Relaxed surfaces of ReK5C6N6 (C2/m)

Miller indices refer to the conventional cell with roughly a = 7.5 Å, b = 12.9 Å, c = 7.5 Å, beta = 109.5°. A slab's termination, or an adsorbate's site, needn't be the most stable one. Unless it was free, the lattice is the bulk crystal's, which may come from another functional.

A (11-1) slab (12 C, 10 K, 12 N and 2 Re atoms), relaxed in r2SCAN+rVV10:
36
Lattice="7.2772 0 0 2.424 8.051 0 0 0 26.788" pbc="T T F"
N 7.605 4.357 7.928
C 6.971 4.528 8.905
K 1.219 1.917 8.976
K 2.577 5.62 8.953
N 4.651 7.506 9.689
N 3.467 3.085 9.837
C 5.184 6.521 10.076
C 4.423 3.708 10.151
K 4.784 0.684 10.7
Re 6.052 4.783 10.762
C 6.884 3.012 11.346
C 7.746 5.789 11.303
N 8.755 6.356 11.568
N 7.352 1.966 11.655
K 2.415 3.672 12.539
C 5.202 5.026 12.586
K 3.681 7.682 12.552
N 3.749 1.097 13.132
N 4.699 5.156 13.656
C 3.247 1.228 14.202
K 6.034 2.581 14.249
K 7.191 6.623 14.236
N 8.374 4.288 15.133
N 9.395 7.949 15.22
C 1.564 3.241 15.442
C 0.702 0.465 15.485
Re 2.396 1.471 16.026
K 3.664 5.569 16.088
C 4.025 2.545 16.637
C 5.689 7.783 16.712
N 4.981 3.169 16.951
N 6.221 6.799 17.099
K 5.871 0.634 17.835
K 7.229 4.337 17.812
C 1.477 1.726 17.883
N 0.843 1.897 18.86

A (010) slab (12 C, 10 K, 12 N and 2 Re atoms), relaxed in r2SCAN+rVV10:
36
Lattice="7.2991 0 0 2.4474 6.8669 0 0 0 26.464" pbc="T T F"
N 5.977 1.857 7.797
N 3.77 5.01 7.797
K 3.65 0 8.091
K 1.224 3.433 8.079
C 6.462 1.178 8.63
C 3.284 5.689 8.63
N 2.622 1.871 10.004
N 7.124 4.996 10.004
Re 0 0 10.116
C 1.658 1.181 10.073
K 4.873 3.433 10.056
C 8.089 5.686 10.073
C 6.474 1.192 11.553
C 3.272 5.675 11.553
K 3.65 0 12.119
K 1.224 3.433 12.209
N 6.009 1.888 12.393
N 3.738 4.979 12.393
N 2.514 1.546 14.071
N 7.233 5.321 14.071
K 0 0 14.255
K 4.873 3.433 14.345
C 2.049 2.242 14.911
C 7.698 4.625 14.911
Re 1.224 3.433 16.348
K 3.65 0 16.408
C 6.865 2.252 16.391
C 2.881 4.615 16.391
N 5.9 1.562 16.46
N 3.846 5.304 16.46
C 2.061 2.256 17.834
C 7.686 4.611 17.834
K 0 0 18.385
K 4.873 3.433 18.373
N 2.546 1.576 18.667
N 7.201 5.291 18.667

A (110) slab (24 C, 20 K, 24 N and 4 Re atoms), relaxed in r2SCAN+rVV10:
72
Lattice="7.2772 0 0 -2.4548 14.3904 0 0 0 27.6186" pbc="T T F"
K 0.859 2.469 7.898
N 4.514 8.104 8.15
N 5.67 1.171 8.17
K 2.269 6.721 8.901
K 1.138 13.737 8.935
C 6.251 0.755 9.115
N 0.143 4.695 9.128
C 5.157 7.756 9.071
N -1.127 12.056 9.127
C -0.354 5.578 9.747
K 3.807 10.369 9.725
C -1.659 12.932 9.709
K 4.903 3.342 9.974
N 2.587 1.805 10.123
N 1.417 8.964 10.328
C 1.607 1.192 10.403
C 0.451 8.299 10.481
Re 7.219 0.081 10.801
Re -1.196 7.101 10.825
C 4.381 6.026 11.143
C 3.137 13.27 11.136
N 3.363 5.431 11.292
N 2.185 12.582 11.284
K -0.093 11.049 11.687
K 1.121 3.929 11.841
C 5.224 8.663 11.826
C 6.392 1.583 11.893
N 4.725 9.577 12.393
N 5.902 2.459 12.526
C -1.632 13.739 12.504
C -0.358 6.454 12.562
K 3.618 0.62 12.8
K 2.381 7.819 12.836
N -1.14 13.326 13.497
N 0.126 6.091 13.585
K 4.838 4.6 13.849
K 3.61 11.65 13.769
N 1.045 10.159 14.034
N 2.311 2.924 14.121
K 0.007 1.24 14.819
K -1.21 8.431 14.783
C 2.803 2.511 15.115
C 1.529 9.796 15.056
N 2.546 13.792 15.092
N 3.723 6.673 15.226
C 4.511 0.277 15.726
C 3.224 7.587 15.793
K 0.05 12.321 15.777
K 1.263 5.201 15.931
N 6.263 3.668 16.334
N 5.085 10.82 16.327
C 5.311 2.98 16.482
C 4.068 10.225 16.476
Re 3.684 1.778 16.817
Re 2.367 9.149 16.793
C 0.72 7.951 17.138
C 2.018 0.668 17.216
N -0.246 7.286 17.291
N 1.038 0.055 17.496
K 3.545 12.908 17.644
C 2.83 3.318 17.91
K 4.642 5.882 17.894
C 1.525 10.672 17.872
C 4.652 1.105 18.503
N 2.298 4.195 18.491
C 3.291 8.495 18.548
N 1.028 11.555 18.491
K 0.032 2.514 18.684
K -1.098 9.53 18.718
N 5.233 0.689 19.449
N 3.934 8.146 19.469
K 0.312 13.782 19.721

A (22-1) slab (24 C, 20 K, 24 N and 4 Re atoms), relaxed in r2SCAN+rVV10 with the first 33 atoms held:
72
Lattice="7.2772 0 0 1.1967 13.9056 0 0 0 30.0197" pbc="T T F"
C 2.787 0.441 12.186
N 7.377 4.32 12.335
K 2.4 6.172 12.406
N 4.717 7.952 12.88
K 7.196 9.574 12.897
N 2.163 11.147 13.174
C 3.142 11.805 13.273
Re 4.822 12.967 13.45
C 5.306 0.224 13.627
N 6.285 0.882 13.726
K 1.252 2.455 14.003
N 3.731 4.078 14.019
K 6.048 5.858 14.494
N 1.071 7.709 14.565
C 5.662 11.588 14.714
C 3.241 4.612 14.956
K 3.61 9.256 15.01
C 3.979 13.901 15.064
C 1.559 6.925 15.305
N 6.149 10.804 15.455
K 1.173 12.655 15.526
N 2.293 0.53 16
K 4.772 2.152 16.017
N 7.016 3.725 16.293
C 0.718 4.383 16.393
Re 2.398 5.545 16.57
C 4.078 6.708 16.747
N 5.057 7.366 16.846
K 7.302 8.939 17.123
N 2.504 10.561 17.139
K 4.821 12.341 17.614
N 5.924 0.287 17.685
C 3.237 4.166 17.834
N 7.591 5.009 7.897
K 2.412 6.867 8.248
N 4.592 8.572 8.362
C 6.996 5.56 8.748
C 5.218 7.856 9.049
K 1.252 3.284 9.793
N 3.441 4.717 10.14
C 4.434 5.364 10.187
Re 6.107 6.507 10.39
C 7.793 7.692 10.557
N 1.509 8.318 10.699
K 3.855 9.799 10.738
N 6.29 11.547 10.93
K 1.231 13.161 11.43
N 2.253 1.232 11.487
C 6.909 5.149 11.61
K 4.834 2.896 11.794
C 5.712 12.054 11.82
C 5.245 7.422 11.95
K 1.234 1.819 18.021
C 1.973 11.081 18.064
C 1.526 6.44 18.199
K 6.003 5.251 18.36
C 7.56 13.368 18.414
N 3.768 3.399 18.569
K 3.47 8.666 18.972
N 0.988 6.944 19.132
N 5.762 10.081 19.571
C 6.722 10.784 19.565
Re 1.099 11.973 19.669
C 2.729 13.205 19.831
N 3.693 13.889 19.89
K 4.77 1.355 20.141
C 2.044 10.615 20.893
K 7.489 8.492 21.18
C 7.462 12.914 21.289
N 2.615 9.797 21.534
K 4.618 11.843 21.659
N 6.837 13.459 22.126
